Relaxed point defects in SbSiTe3 (R-3)

Each is one defect in a periodic cell, named by the atoms that it adds and removes. Nearby atoms may have rearranged, and its site needn't be the most stable one. Unless it was free, the lattice is the bulk crystal's, which may come from another functional.

One Te vacancy (Sb14Si14Te41), relaxed in r2SCAN:
69
Lattice="3.6242 10.462 -7.508 -7.2483 8.3696 7.508 7.2483 20.9241 7.508" pbc="T T T"
Si 3.62 14.67 -4.901
Si 3.622 14.657 -2.597
Si 7.032 21.287 -2.402
Te 6.077 18.919 -1.893
Te 2.396 8.373 -1.799
Te 2.424 12.582 -1.799
Te -1.244 14.632 -1.779
Te 2.405 16.737 -1.829
Te 1.181 14.723 1.714
Te 1.207 6.269 1.792
Te -2.438 8.351 1.793
Te 1.256 10.439 1.78
Te -2.41 16.759 1.816
Te 1.198 18.859 1.819
Te 4.855 20.902 1.831
Te -2.426 20.961 1.805
Te 1.264 23.001 1.768
Te 4.869 25.043 1.766
Te 8.454 27.23 1.819
Te 4.843 29.298 1.805
Te 8.429 31.378 1.807
Te -2.289 12.509 1.887
Te 4.785 16.595 1.897
Si -3.582 10.421 2.639
Si -0.007 16.773 2.585
Si 3.646 22.999 2.578
Si 7.242 29.299 2.607
Si 3.597 10.507 2.811
Sb 0.051 8.381 3.727
Sb -0.011 12.535 3.67
Sb 3.624 14.641 3.676
Sb -3.605 18.865 3.747
Sb -0.008 20.993 3.731
Sb 7.219 25.117 3.734
Sb -3.606 6.28 3.765
Sb 3.564 18.872 3.83
Sb -0.002 25.187 3.772
Sb 3.565 27.242 3.772
Sb 3.59 31.345 3.755
Sb 7.232 33.463 3.769
Sb -3.642 14.703 3.856
Si -3.597 10.473 4.944
Si -0.009 16.759 4.89
Si 3.634 23.038 4.883
Si 7.231 29.279 4.911
Te 2.307 29.288 5.62
Te -4.781 8.394 5.732
Te -1.172 10.51 5.667
Te -4.813 12.537 5.735
Te -1.181 14.67 5.696
Te 2.383 16.741 5.699
Te -1.205 18.832 5.692
Te 6.067 18.831 5.714
Te 2.423 20.962 5.699
Te -1.242 23.049 5.722
Te 6.023 23.022 5.693
Te 2.423 25.093 5.717
Te 6.043 27.211 5.712
Te 6.05 31.356 5.714
Te 2.373 33.495 5.696
Te -2.418 20.877 9.308
Te 1.208 23.018 9.306
Te 4.85 25.111 9.321
Te 1.113 27.142 9.298
Te 1.294 31.417 9.303
Te -2.458 16.82 9.4
Si -0.003 25.052 10.141
Sb 0.003 29.281 11.259
Si -0.011 25.097 12.444
